Relaxed point defects in Y2Mo3O12 (Pbcn)

Each is one defect in a periodic cell, named by the atoms that it adds and removes. Nearby atoms may have rearranged, and its site needn't be the most stable one. Unless it was free, the lattice is the bulk crystal's, which may come from another functional.

F in place of one O atom (FMo12O47Y8, charge -3), loosely relaxed in r2SCAN:
68
Lattice="0 10.0194 0 0 0 10.1281 13.9813 0 0" pbc="T T T"
O 10.68 3.216 0.161
O 10.277 8.229 0.188
Y 1.636 2.499 0.306
Y 5.329 7.51 0.336
O 13.512 3.222 0.71
O 7.435 8.236 0.712
O 8.933 0.679 0.914
O 12.001 5.693 0.899
Mo 11.959 3.937 1.163
Mo 8.987 8.943 1.177
O 13.106 8.741 1.35
O 7.841 3.75 1.357
O 1.167 0.754 1.669
O 5.811 5.793 1.711
O 2.317 3.557 2.109
O 4.68 8.61 2.186
Mo 6.98 4.751 2.538
Mo 13.976 9.755 2.514
O 11.657 3.613 2.876
O 9.27 8.618 2.899
O 12.805 0.763 3.35
O 8.154 5.774 3.381
O 6.126 3.719 3.705
O 0.849 8.731 3.679
Mo 1.967 3.976 3.807
Mo 4.977 8.947 3.901
O 5.037 0.69 4.162
O 1.966 5.712 4.228
O 0.413 3.221 4.301
O 6.535 8.246 4.367
Y 12.359 2.515 4.707
Y 8.63 7.508 4.739
F 3.44 3.247 4.907
O 3.692 8.224 4.887
O 10.675 6.79 5.242
O 10.342 1.766 5.285
Y 5.475 2.463 5.421
Y 1.64 7.528 5.392
O 7.503 1.773 5.803
O 13.504 6.815 5.798
O 12.026 4.344 5.972
O 8.977 9.314 5.997
Mo 11.958 6.09 6.244
Mo 9.061 1.047 6.271
O 13.125 1.3 6.419
O 7.841 6.295 6.439
O 1.154 9.275 6.723
O 5.813 4.236 6.761
O 4.703 1.395 7.219
O 2.298 6.451 7.249
Mo 13.96 0.259 7.581
Mo 6.986 5.267 7.604
O 9.337 1.401 7.985
O 11.638 6.406 7.956
O 8.159 4.226 8.425
O 12.797 9.224 8.409
O 0.831 1.268 8.758
O 6.13 6.273 8.784
Mo 4.98 1.073 8.947
Mo 1.997 6.095 8.958
O 1.95 4.337 9.203
O 5.035 9.341 9.236
O 6.536 1.789 9.402
O 0.43 6.78 9.415
Y 8.637 2.511 9.804
Y 12.317 7.521 9.791
O 3.681 1.78 9.926
O 3.291 6.8 9.95

F in place of one O atom (FMo12O47Y8, atomic moments summing to 0.8 μB), relaxed in r2SCAN:
68
Lattice="0 10.0194 0 0 0 10.1281 13.9813 0 0" pbc="T T T"
Y 1.574 2.49 0.244
O 10.632 3.251 0.205
O 10.298 8.226 0.201
Y 5.338 7.512 0.353
O 13.458 3.205 0.601
O 7.466 8.214 0.718
O 8.941 0.65 0.913
O 12.027 5.681 0.897
Mo 11.954 3.937 1.143
Mo 9.007 8.928 1.178
O 13.21 8.771 1.293
O 7.805 3.712 1.426
O 1.17 0.847 1.724
O 5.805 5.767 1.699
F 1.995 3.816 2.037
O 4.709 8.631 2.205
Mo 0.023 9.769 2.506
Mo 6.948 4.746 2.567
O 11.712 3.59 2.852
O 9.302 8.602 2.884
O 12.779 0.691 3.346
O 8.104 5.77 3.415
O 6.055 3.752 3.718
O 0.881 8.741 3.651
Mo 5.005 8.973 3.909
Mo 2.049 3.885 4.038
O 5.046 0.699 4.166
O 2.096 5.654 4.179
O 0.511 3.024 4.258
O 6.55 8.272 4.378
Y 12.365 2.469 4.692
Y 8.654 7.514 4.752
O 3.724 8.264 4.887
O 3.235 3.21 5.163
O 10.293 1.823 5.296
O 10.697 6.767 5.255
Y 1.679 7.499 5.347
Y 5.335 2.52 5.449
O 13.534 6.805 5.725
O 7.457 1.787 5.796
O 12.099 4.334 5.917
O 8.981 9.372 5.97
Mo 12.01 6.07 6.206
Mo 9.008 1.093 6.257
O 13.125 1.234 6.396
O 7.87 6.307 6.469
O 1.162 9.228 6.719
O 5.862 4.261 6.782
O 2.313 6.431 7.235
O 4.686 1.393 7.293
Mo 13.974 0.221 7.552
Mo 7.009 5.296 7.626
O 11.736 6.375 7.922
O 9.273 1.408 7.972
O 12.805 9.219 8.382
O 8.153 4.272 8.49
O 0.84 1.235 8.725
O 6.142 6.318 8.769
Mo 2.019 6.092 8.937
Mo 4.952 1.092 9.005
O 1.964 4.346 9.19
O 4.999 9.374 9.285
O 0.475 6.792 9.399
O 6.492 1.802 9.47
Y 8.602 2.51 9.828
Y 12.342 7.512 9.776
O 3.298 6.797 9.927
O 3.659 1.817 9.967

F in place of one O atom (FMo24O95Y16, charge +1), relaxed in r2SCAN:
136
Lattice="0 10.0194 10.1281 0 10.0194 -10.1281 -13.9813 10.0194 0" pbc="T T T"
O -6.124 13.756 -8.755
O -8.144 15.795 -8.431
O -9.285 18.656 -7.944
Mo -6.98 14.769 -7.595
Mo -13.929 19.857 -7.613
O -2.268 13.676 -7.211
O -1.132 10.832 -6.77
O -5.818 15.793 -6.756
O -13.109 18.813 -6.462
O -7.828 13.751 -6.434
Mo -8.993 18.971 -6.237
O -12.04 15.703 -5.968
O -7.449 18.263 -5.779
O -13.476 23.247 -5.821
Y -1.733 12.496 -5.372
Y -5.335 17.521 -5.391
O -10.694 13.252 -5.272
O -10.28 18.255 -5.269
O -3.733 11.796 -4.851
O -3.273 16.806 -4.856
Y -8.65 12.543 -4.738
Y -12.335 17.555 -4.749
O -0.466 6.826 -4.358
O -6.553 11.795 -4.329
O -5.066 9.343 -4.152
O -1.902 14.364 -4.171
O -4.997 19.365 -4.144
Mo -2.002 6.099 -3.898
Mo -5.019 11.078 -3.869
Mo -1.977 16.106 -3.891
O -0.827 11.325 -3.714
O -6.139 16.304 -3.691
O -8.155 14.265 -3.366
O -12.81 19.293 -3.383
O -9.294 11.414 -2.88
O -11.69 16.443 -2.885
O -9.283 21.437 -2.881
Mo -6.992 15.291 -2.53
Mo -13.97 20.318 -2.545
O -2.291 6.411 -2.187
O -4.72 11.398 -2.164
O -2.263 16.426 -2.184
O -1.158 9.277 -1.712
O -5.831 14.266 -1.689
O -13.211 11.3 -1.409
O -7.843 16.308 -1.37
O -13.12 21.33 -1.384
Mo -8.999 11.103 -1.174
Mo -11.978 16.138 -1.177
Mo -8.984 21.131 -1.166
Mo -11.973 26.141 -1.194
O -8.941 9.367 -0.896
O -12.031 14.393 -0.875
O -8.93 19.394 -0.887
O -12.033 24.403 -0.917
O -7.462 11.818 -0.718
O -13.518 16.849 -0.723
O -7.436 21.841 -0.721
O -13.511 26.866 -0.741
Y -1.663 7.548 -0.347
Y -5.347 12.542 -0.318
Y -1.64 17.556 -0.322
Y -5.318 22.556 -0.316
O -10.298 11.819 -0.201
O -10.697 16.847 -0.199
O -10.272 21.844 -0.199
O -10.688 26.851 -0.222
O -3.244 3.223 0.233
O -3.702 8.243 0.208
Y -12.368 12.478 0.18
O -3.297 13.267 0.187
O -3.681 18.257 0.223
Y -8.633 7.506 0.336
Y -8.628 17.537 0.322
Y -12.326 22.55 0.326
O -6.529 8.236 0.728
O -0.463 13.25 0.706
O -6.518 18.242 0.728
O -0.396 3.269 0.792
O -1.932 5.691 0.91
O -5.047 10.691 0.909
O -1.937 15.713 0.891
O -5.037 20.7 0.913
Mo -1.972 3.958 1.205
Mo -4.989 8.952 1.186
Mo -2.003 13.971 1.154
Mo -4.979 18.961 1.188
O -0.76 18.877 1.298
O -0.842 8.754 1.355
O -6.187 13.744 1.39
O -8.201 15.784 1.693
O -12.812 20.807 1.683
O -12.746 10.922 1.758
F -11.545 13.661 2.087
O -9.287 18.647 2.175
O -11.685 23.67 2.171
Mo -7.049 14.757 2.54
Mo -13.973 19.78 2.519
O -4.695 8.634 2.894
O -2.308 13.664 2.862
O -4.693 18.638 2.897
O -1.152 10.789 3.353
O -5.891 15.771 3.391
O -7.937 13.743 3.688
O -13.124 18.747 3.677
Mo -11.949 13.92 3.924
Mo -9 18.958 3.884
Mo -11.978 23.983 3.881
O -8.952 10.698 4.173
O -12.008 15.61 4.225
O -8.951 20.694 4.17
O -7.46 18.246 4.341
O -13.518 23.262 4.334
Y -1.656 12.548 4.687
Y -5.354 17.513 4.737
O -10.291 18.225 4.848
O -10.736 13.21 4.912
O -3.674 11.8 5.274
O -3.298 16.82 5.262
Y -8.543 12.493 5.435
Y -12.334 17.609 5.421
O -0.435 6.8 5.766
O -6.489 11.798 5.806
O -1.938 14.379 5.951
Mo -4.939 11.082 6.262
O -0.907 11.284 6.392
O -6.143 16.298 6.444
O -12.853 19.297 6.735
O -8.152 14.256 6.762
O -11.682 16.433 7.218
Mo -0.073 10.275 7.55
Mo -6.987 15.283 7.606
O -4.647 11.406 7.968
O -1.229 9.247 8.375
O -5.819 14.259 8.438
O -7.838 16.298 8.764

F in place of one O atom (FMo12O47Y8, charge +1), loosely relaxed in HSE06:
68
Lattice="0 10.0194 0 0 0 10.1281 13.9813 0 0" pbc="T T T"
Y 1.585 2.461 0.152
O 10.685 3.214 0.241
Y 5.391 7.51 0.31
O 10.335 8.226 0.27
O 7.508 8.203 0.628
O 13.521 3.242 0.674
O 8.947 0.624 0.891
O 12.039 5.656 0.851
Mo 11.987 3.938 1.148
Mo 9.002 8.919 1.169
O 13.176 8.857 1.327
O 7.838 3.714 1.431
O 1.181 0.874 1.701
O 5.835 5.743 1.662
F 2.323 3.622 2.122
O 4.807 8.605 2.211
Mo 6.94 4.717 2.544
Mo 0.047 9.816 2.506
O 11.768 3.637 2.859
O 9.194 8.589 2.876
O 12.897 0.793 3.391
O 8.049 5.73 3.434
O 0.897 8.763 3.614
O 6.032 3.703 3.653
Mo 4.981 8.917 3.92
Mo 2.024 3.882 3.974
O 4.975 0.624 4.22
O 1.962 5.556 4.276
O 0.537 3.18 4.413
O 6.492 8.244 4.459
Y 12.243 2.495 4.722
Y 8.607 7.477 4.756
O 3.662 8.158 4.795
O 3.27 3.176 4.894
O 10.29 1.75 5.311
O 10.663 6.781 5.307
Y 5.442 2.463 5.417
Y 1.615 7.59 5.396
O 13.493 6.826 5.626
O 7.487 1.728 5.737
O 12.079 4.374 5.905
O 8.963 9.334 5.989
Mo 12.005 6.103 6.19
Mo 9.001 1.033 6.26
O 13.053 1.272 6.406
O 7.869 6.259 6.481
O 5.874 4.232 6.728
O 1.095 9.3 6.683
O 4.761 1.414 7.285
O 2.189 6.451 7.26
Mo 13.914 0.269 7.534
Mo 6.995 5.254 7.607
O 11.839 6.427 7.899
O 9.221 1.379 7.954
O 12.808 9.265 8.397
O 8.116 4.232 8.476
O 0.799 1.299 8.658
O 6.12 6.265 8.729
Mo 4.983 1.104 8.993
Mo 2.005 6.145 8.976
O 1.944 4.418 9.288
O 5.032 9.405 9.278
O 6.489 1.811 9.503
O 0.518 6.873 9.511
Y 8.619 2.506 9.841
Y 12.351 7.541 9.804
O 3.657 1.819 9.898
O 3.326 6.843 9.874

F in place of one O atom (FMo12O47Y8, atomic moments summing to 0.9 μB), relaxed in HSE06:
68
Lattice="0 10.0194 0 0 0 10.1281 13.9813 0 0" pbc="T T T"
Y 1.552 2.493 0.23
O 10.332 8.21 0.242
O 10.601 3.246 0.251
Y 5.363 7.514 0.337
O 13.418 3.178 0.513
O 7.506 8.19 0.617
O 8.943 0.611 0.867
O 12.027 5.639 0.857
Mo 11.96 3.913 1.118
Mo 9.005 8.906 1.146
O 13.177 8.762 1.337
O 7.833 3.71 1.462
O 1.123 0.834 1.69
O 5.853 5.756 1.665
F 1.922 3.782 2.063
O 4.809 8.618 2.231
Mo 0.02 9.759 2.509
Mo 6.949 4.735 2.565
O 11.811 3.572 2.824
O 9.204 8.58 2.853
O 12.819 0.681 3.383
O 8.062 5.757 3.445
O 0.902 8.74 3.619
O 6.034 3.745 3.679
Mo 5.006 8.956 3.937
Mo 2.047 3.87 4.055
O 5.043 0.664 4.209
O 2.082 5.626 4.214
O 0.54 3.007 4.357
O 6.507 8.252 4.474
Y 12.382 2.469 4.712
Y 8.627 7.515 4.766
O 3.686 8.26 4.844
O 3.278 3.197 5.113
O 10.323 1.839 5.335
O 10.662 6.777 5.298
Y 1.653 7.496 5.335
Y 5.366 2.519 5.436
O 13.491 6.825 5.63
O 7.503 1.814 5.692
O 12.097 4.373 5.879
O 8.974 9.41 5.926
Mo 9.007 1.113 6.226
Mo 12.009 6.091 6.179
O 13.098 1.237 6.438
O 7.892 6.308 6.504
O 5.903 4.274 6.748
O 1.118 9.237 6.691
O 4.789 1.415 7.323
O 2.212 6.445 7.265
Mo 13.973 0.229 7.556
Mo 7.008 5.303 7.625
O 9.178 1.427 7.94
O 11.83 6.393 7.893
O 12.848 9.23 8.42
O 8.112 4.283 8.519
O 0.866 1.239 8.691
O 6.116 6.317 8.731
Mo 4.958 1.115 9.034
Mo 2.015 6.111 8.968
O 1.96 4.382 9.233
O 5.006 9.414 9.325
O 0.513 6.814 9.501
O 6.455 1.827 9.569
Y 8.583 2.509 9.839
Y 12.366 7.508 9.79
O 3.631 1.835 9.923
O 3.333 6.807 9.884

F in place of one O atom (FMo12O47Y8, charge -1, atomic moments summing to 1.8 μB), loosely relaxed in HSE06:
68
Lattice="0 10.0194 0 0 0 10.1281 13.9813 0 0" pbc="T T T"
O 10.684 3.185 0.155
O 10.302 8.231 0.238
Y 1.602 2.46 0.315
Y 5.359 7.493 0.344
O 7.483 8.224 0.643
O 13.498 3.258 0.68
O 8.94 0.64 0.866
O 11.964 5.644 0.868
Mo 11.944 3.915 1.133
Mo 8.991 8.937 1.154
O 7.923 3.755 1.384
O 13.102 8.652 1.427
O 1.047 0.72 1.615
O 5.89 5.752 1.665
F 2.39 3.3 2.149
O 4.751 8.574 2.217
Mo 7.054 4.758 2.523
Mo 13.932 9.729 2.531
O 11.639 3.586 2.813
O 9.207 8.627 2.859
O 12.75 0.69 3.351
O 8.174 5.799 3.372
O 6.231 3.744 3.664
O 0.851 8.793 3.696
Mo 5.007 8.915 3.921
Mo 2.004 4.02 4.04
O 5.17 0.609 4.157
O 0.389 3.121 4.194
O 1.954 5.809 4.25
O 6.483 8.133 4.436
Y 12.436 2.528 4.677
O 3.428 3.135 4.803
Y 8.628 7.528 4.756
O 3.676 8.329 4.886
O 10.315 1.831 5.299
O 10.658 6.826 5.31
Y 5.321 2.527 5.351
Y 1.633 7.555 5.395
O 7.521 1.83 5.694
O 13.466 6.884 5.782
O 12.055 4.413 5.915
O 8.951 9.403 5.909
Mo 9.015 1.117 6.204
Mo 11.968 6.123 6.238
O 13.049 1.252 6.456
O 7.855 6.299 6.467
O 5.86 4.274 6.739
O 1.122 9.323 6.765
O 4.825 1.367 7.267
O 2.22 6.445 7.316
Mo 13.935 0.283 7.6
Mo 6.983 5.29 7.597
O 9.219 1.425 7.925
O 11.715 6.398 7.951
O 8.109 4.271 8.467
O 12.839 9.248 8.478
O 0.795 1.33 8.72
O 6.11 6.3 8.728
Mo 4.996 1.065 8.972
Mo 2.005 6.094 9.009
O 1.966 4.366 9.282
O 5.058 9.359 9.266
O 6.481 1.806 9.524
O 0.486 6.781 9.524
O 3.636 1.743 9.838
Y 8.622 2.51 9.782
Y 12.343 7.504 9.81
O 3.317 6.8 9.932

W in place of one Y atom (Mo12O48WY7, charge +3), loosely relaxed in r2SCAN:
68
Lattice="0 10.0194 0 0 0 10.1281 13.9813 0 0" pbc="T T T"
O 10.781 3.136 0.191
W 1.59 2.503 0.308
Y 5.376 7.493 0.35
O 10.337 8.225 0.271
O 13.726 3.068 0.601
O 7.451 8.228 0.658
O 12.145 5.543 0.814
O 8.926 0.655 0.895
Mo 12.097 3.823 1.094
Mo 8.978 8.938 1.179
O 7.868 3.744 1.401
O 13.289 8.798 1.353
O 1.222 0.997 1.459
O 5.814 5.766 1.677
O 2.115 3.471 1.874
O 4.669 8.62 2.186
Mo 6.979 4.753 2.542
Mo 0.137 9.853 2.457
O 11.845 3.53 2.793
O 9.207 8.63 2.888
O 12.962 0.803 3.314
O 8.119 5.781 3.39
O 1.032 8.899 3.611
O 6.112 3.726 3.689
Mo 1.979 3.896 3.715
Mo 4.957 8.917 3.904
O 1.897 5.611 4.039
O 4.952 0.629 4.24
O 0.506 3.167 4.259
O 6.503 8.238 4.353
O 3.28 3.209 4.623
Y 12.298 2.502 4.789
Y 8.596 7.503 4.768
O 3.684 8.139 4.87
O 10.687 6.804 5.274
O 10.328 1.784 5.351
Y 5.385 2.513 5.378
Y 1.668 7.508 5.37
O 13.515 6.943 5.651
O 7.441 1.773 5.778
O 12.155 4.404 5.897
O 8.939 9.359 5.999
Mo 12.027 6.151 6.182
Mo 8.979 1.071 6.272
O 7.816 6.233 6.439
O 13.282 1.294 6.504
O 5.761 4.226 6.771
O 1.26 9.303 6.86
O 2.139 6.234 7.27
O 4.576 1.498 7.4
Mo 6.935 5.256 7.604
Mo 0.142 0.335 7.687
O 11.82 6.483 7.909
O 9.198 1.385 7.99
O 8.067 4.222 8.479
O 12.992 9.347 8.534
O 6.08 6.316 8.729
O 0.976 1.467 8.934
Mo 1.955 5.917 8.979
Mo 4.799 1.184 9.09
O 1.828 4.071 9.385
O 4.829 9.489 9.353
O 0.494 6.692 9.492
O 6.323 1.853 9.57
Y 8.587 2.517 9.834
Y 12.299 7.52 9.807
O 3.271 6.622 9.855
O 3.333 1.94 10.068

W in place of one Y atom (Mo12O48WY7, charge +1, atomic moments summing to 1.9 μB), loosely relaxed in r2SCAN:
68
Lattice="0 10.0194 0 0 0 10.1281 13.9813 0 0" pbc="T T T"
O 10.736 3.113 0.196
O 10.325 8.195 0.238
W 1.567 2.49 0.304
Y 5.308 7.524 0.329
O 13.656 3.063 0.607
O 7.449 8.189 0.651
O 12.122 5.536 0.822
O 8.91 0.622 0.854
Mo 12.075 3.8 1.103
Mo 8.979 8.905 1.148
O 7.861 3.757 1.411
O 13.248 8.748 1.39
O 1.177 0.913 1.511
O 5.816 5.787 1.684
O 2.095 3.512 1.923
O 4.675 8.611 2.217
Mo 6.97 4.769 2.549
Mo 0.133 9.821 2.48
O 11.828 3.516 2.818
O 9.22 8.616 2.866
O 12.954 0.769 3.379
O 8.117 5.796 3.398
O 1.07 8.866 3.632
O 6.116 3.75 3.706
Mo 1.97 3.917 3.704
Mo 4.964 8.913 3.932
O 1.914 5.653 4.008
O 4.965 0.627 4.263
O 0.495 3.205 4.295
O 6.523 8.243 4.372
O 3.309 3.242 4.609
Y 12.356 2.471 4.778
Y 8.623 7.517 4.756
O 3.722 8.129 4.914
O 10.311 1.817 5.333
O 10.675 6.794 5.28
Y 5.32 2.53 5.404
Y 1.66 7.497 5.369
O 7.432 1.808 5.732
O 13.503 6.91 5.658
O 12.121 4.385 5.918
O 8.93 9.39 5.959
Mo 8.965 1.106 6.241
Mo 12.017 6.129 6.198
O 7.851 6.265 6.448
O 13.24 1.279 6.507
O 5.795 4.266 6.758
O 1.261 9.289 6.832
O 2.139 6.218 7.22
O 4.602 1.527 7.379
Mo 6.964 5.282 7.608
Mo 0.131 0.307 7.688
O 11.803 6.466 7.917
O 9.168 1.412 7.964
O 8.094 4.243 8.48
O 12.97 9.312 8.541
O 6.117 6.34 8.734
O 0.956 1.412 8.885
Mo 1.972 5.909 8.953
Mo 4.812 1.217 9.094
O 1.875 4.139 9.325
O 4.877 9.498 9.36
O 0.491 6.684 9.481
O 6.339 1.908 9.599
Y 8.578 2.516 9.841
O 3.312 6.637 9.831
Y 12.373 7.499 9.838
O 3.41 1.928 10.031

W in place of one Y atom (Mo12O48WY7, charge -1, atomic moments summing to 1.9 μB), loosely relaxed in r2SCAN:
68
Lattice="0 10.0194 0 0 0 10.1281 13.9813 0 0" pbc="T T T"
O 10.698 3.099 0.171
O 10.309 8.18 0.212
W 1.55 2.48 0.298
Y 5.263 7.546 0.314
O 13.628 3.091 0.618
O 7.451 8.159 0.67
O 8.9 0.604 0.833
O 12.113 5.548 0.811
Mo 12.052 3.793 1.107
Mo 8.984 8.887 1.138
O 7.858 3.772 1.415
O 13.221 8.726 1.398
O 1.127 0.909 1.517
O 5.814 5.799 1.699
O 2.088 3.501 1.972
O 4.665 8.599 2.24
Mo 0.129 9.8 2.492
Mo 6.97 4.781 2.556
O 11.821 3.507 2.843
O 9.256 8.615 2.861
O 12.957 0.751 3.43
O 8.127 5.807 3.402
O 1.098 8.845 3.648
O 6.128 3.761 3.718
Mo 1.976 3.948 3.713
Mo 4.973 8.913 3.948
O 1.944 5.702 3.973
O 4.989 0.631 4.259
O 0.489 3.253 4.335
O 6.542 8.245 4.368
O 3.33 3.252 4.625
Y 8.647 7.529 4.74
Y 12.398 2.461 4.761
O 3.757 8.138 4.958
O 10.297 1.84 5.315
O 10.676 6.792 5.257
Y 5.273 2.538 5.429
Y 1.659 7.501 5.38
O 7.427 1.829 5.712
O 13.504 6.861 5.668
O 12.085 4.37 5.946
O 8.929 9.403 5.938
Mo 8.959 1.125 6.221
Mo 12.003 6.112 6.204
O 7.867 6.304 6.45
O 13.217 1.297 6.51
O 5.81 4.304 6.744
O 1.257 9.26 6.812
O 2.142 6.186 7.177
O 4.61 1.545 7.35
Mo 6.98 5.307 7.603
Mo 0.116 0.293 7.679
O 9.161 1.426 7.944
O 11.759 6.463 7.911
O 8.11 4.262 8.464
O 12.96 9.272 8.54
O 6.14 6.356 8.738
O 0.936 1.37 8.868
Mo 1.986 5.897 8.934
Mo 4.828 1.22 9.087
O 1.848 4.148 9.346
O 4.908 9.476 9.375
O 0.478 6.668 9.452
O 6.365 1.937 9.619
Y 8.579 2.519 9.839
O 3.333 6.624 9.847
Y 12.421 7.477 9.852
O 3.433 1.89 9.998

W in place of one Y atom (Mo12O48WY7, charge -3), relaxed in r2SCAN:
68
Lattice="0 10.0194 0 0 0 10.1281 13.9813 0 0" pbc="T T T"
O 10.682 3.071 0.183
O 10.288 8.169 0.182
W 1.548 2.466 0.309
Y 5.237 7.556 0.316
O 13.636 3.094 0.63
O 7.443 8.154 0.716
O 8.893 0.599 0.828
O 12.098 5.549 0.817
Mo 12.049 3.786 1.117
Mo 8.99 8.883 1.141
O 7.871 3.799 1.421
O 13.196 8.714 1.42
O 1.11 0.907 1.508
O 5.801 5.805 1.715
O 2.066 3.47 1.994
O 4.666 8.601 2.255
Mo 0.139 9.79 2.514
Mo 6.973 4.799 2.566
O 11.794 3.477 2.858
O 9.302 8.625 2.866
O 8.13 5.843 3.405
O 12.967 0.749 3.46
O 1.142 8.82 3.648
O 6.155 3.771 3.736
Mo 1.978 3.962 3.721
O 1.957 5.736 3.967
Mo 4.983 8.924 3.962
O 4.971 0.643 4.271
O 0.473 3.266 4.348
O 6.578 8.29 4.366
O 3.353 3.257 4.637
Y 8.67 7.555 4.738
Y 12.428 2.454 4.774
O 3.799 8.121 4.989
O 10.681 6.804 5.249
O 10.282 1.882 5.3
Y 1.675 7.496 5.392
Y 5.247 2.556 5.454
O 7.417 1.83 5.702
O 13.512 6.842 5.686
O 8.953 9.417 5.941
O 12.059 4.371 5.968
Mo 8.961 1.148 6.214
Mo 12 6.115 6.216
O 13.177 1.314 6.531
O 7.895 6.35 6.457
O 5.836 4.347 6.731
O 1.265 9.256 6.803
O 2.157 6.181 7.167
O 4.632 1.61 7.361
Mo 7.004 5.339 7.605
Mo 0.107 0.286 7.688
O 9.157 1.462 7.938
O 11.737 6.477 7.917
O 8.132 4.287 8.465
O 12.958 9.25 8.579
O 6.166 6.385 8.748
O 0.907 1.365 8.885
Mo 1.983 5.877 8.935
Mo 4.831 1.224 9.109
O 1.855 4.131 9.378
O 4.905 9.462 9.396
O 0.462 6.638 9.458
O 6.391 1.953 9.641
Y 8.572 2.53 9.845
O 3.367 6.602 9.836
Y 12.444 7.482 9.874
O 3.397 1.877 9.992

W in place of one Y atom (Mo12O48WY7, charge -2, atomic moments summing to 0.9 μB), relaxed in r2SCAN:
68
Lattice="0 10.0194 0 0 0 10.1281 13.9813 0 0" pbc="T T T"
O 10.685 3.077 0.175
O 10.305 8.168 0.204
W 1.548 2.478 0.301
Y 5.251 7.549 0.312
O 13.626 3.097 0.626
O 7.451 8.146 0.68
O 8.894 0.594 0.827
O 12.108 5.551 0.803
Mo 12.047 3.791 1.107
Mo 8.986 8.879 1.136
O 7.863 3.779 1.418
O 13.224 8.712 1.402
O 1.118 0.919 1.513
O 5.812 5.8 1.705
O 2.069 3.499 1.974
O 4.662 8.589 2.247
Mo 0.134 9.796 2.494
Mo 6.971 4.785 2.56
O 11.805 3.484 2.849
O 9.269 8.614 2.862
O 12.96 0.742 3.439
O 8.132 5.815 3.405
O 6.137 3.765 3.723
Mo 1.974 3.967 3.71
O 1.113 8.844 3.652
O 1.963 5.731 3.955
Mo 4.975 8.913 3.954
O 4.99 0.632 4.255
O 0.487 3.252 4.334
O 6.551 8.252 4.372
O 3.336 3.253 4.627
Y 8.652 7.537 4.737
Y 12.415 2.459 4.757
O 3.767 8.137 4.972
O 10.293 1.851 5.306
O 10.674 6.791 5.252
Y 5.249 2.543 5.439
Y 1.66 7.507 5.385
O 7.425 1.834 5.7
O 13.503 6.85 5.665
O 8.932 9.407 5.933
O 12.075 4.368 5.955
Mo 8.958 1.134 6.212
Mo 12 6.109 6.205
O 13.22 1.312 6.504
O 7.876 6.325 6.454
O 5.822 4.322 6.733
O 1.252 9.246 6.807
O 2.142 6.172 7.168
O 4.624 1.579 7.344
Mo 6.989 5.318 7.602
Mo 0.107 0.292 7.683
O 9.16 1.439 7.935
O 11.752 6.464 7.909
O 8.122 4.273 8.46
O 12.958 9.256 8.554
O 6.145 6.362 8.741
O 0.911 1.372 8.878
Mo 1.988 5.883 8.929
Mo 4.83 1.214 9.09
O 1.839 4.132 9.353
O 0.478 6.658 9.45
O 4.904 9.46 9.392
O 6.383 1.949 9.61
Y 8.573 2.52 9.837
O 3.339 6.607 9.852
Y 12.435 7.474 9.857
O 3.413 1.88 9.974

W in place of one Y atom (Mo12O48WY7, atomic moments summing to 2.8 μB), loosely relaxed in r2SCAN:
68
Lattice="0 10.0194 0 0 0 10.1281 13.9813 0 0" pbc="T T T"
O 10.712 3.108 0.196
O 10.316 8.193 0.224
W 1.556 2.485 0.3
Y 5.289 7.531 0.324
O 13.628 3.093 0.624
O 7.449 8.177 0.66
O 8.905 0.615 0.847
O 12.103 5.552 0.822
Mo 12.059 3.81 1.111
Mo 8.98 8.899 1.144
O 7.86 3.765 1.416
O 13.241 8.735 1.395
O 1.164 0.904 1.513
O 5.812 5.79 1.689
O 2.098 3.526 1.969
O 4.673 8.602 2.227
Mo 0.135 9.814 2.484
Mo 6.969 4.775 2.553
O 11.808 3.51 2.831
O 9.238 8.615 2.863
O 12.951 0.76 3.387
O 8.118 5.805 3.4
O 1.087 8.856 3.63
O 6.122 3.756 3.713
Mo 1.972 3.937 3.716
Mo 4.967 8.912 3.94
O 1.914 5.684 3.999
O 4.965 0.627 4.263
O 0.49 3.219 4.316
O 6.532 8.25 4.377
O 3.32 3.247 4.627
Y 8.634 7.525 4.749
Y 12.383 2.466 4.77
O 3.738 8.125 4.93
O 10.303 1.833 5.321
O 10.671 6.79 5.276
Y 5.29 2.535 5.416
Y 1.658 7.499 5.376
O 7.428 1.815 5.713
O 13.499 6.89 5.659
O 12.104 4.378 5.93
O 8.935 9.399 5.946
Mo 8.962 1.119 6.227
Mo 12.011 6.12 6.201
O 7.86 6.284 6.45
O 13.224 1.279 6.497
O 5.806 4.285 6.751
O 1.265 9.26 6.817
O 2.141 6.205 7.207
O 4.62 1.539 7.368
Mo 6.973 5.295 7.606
Mo 0.126 0.294 7.673
O 9.164 1.426 7.95
O 11.79 6.457 7.917
O 8.104 4.256 8.475
O 12.974 9.279 8.54
O 6.129 6.349 8.736
O 0.946 1.375 8.854
Mo 1.972 5.903 8.948
Mo 4.825 1.208 9.092
O 1.864 4.147 9.325
O 4.896 9.48 9.367
O 0.486 6.675 9.479
O 6.358 1.921 9.602
Y 8.578 2.519 9.84
O 3.323 6.63 9.828
Y 12.392 7.499 9.841
O 3.442 1.898 10.014
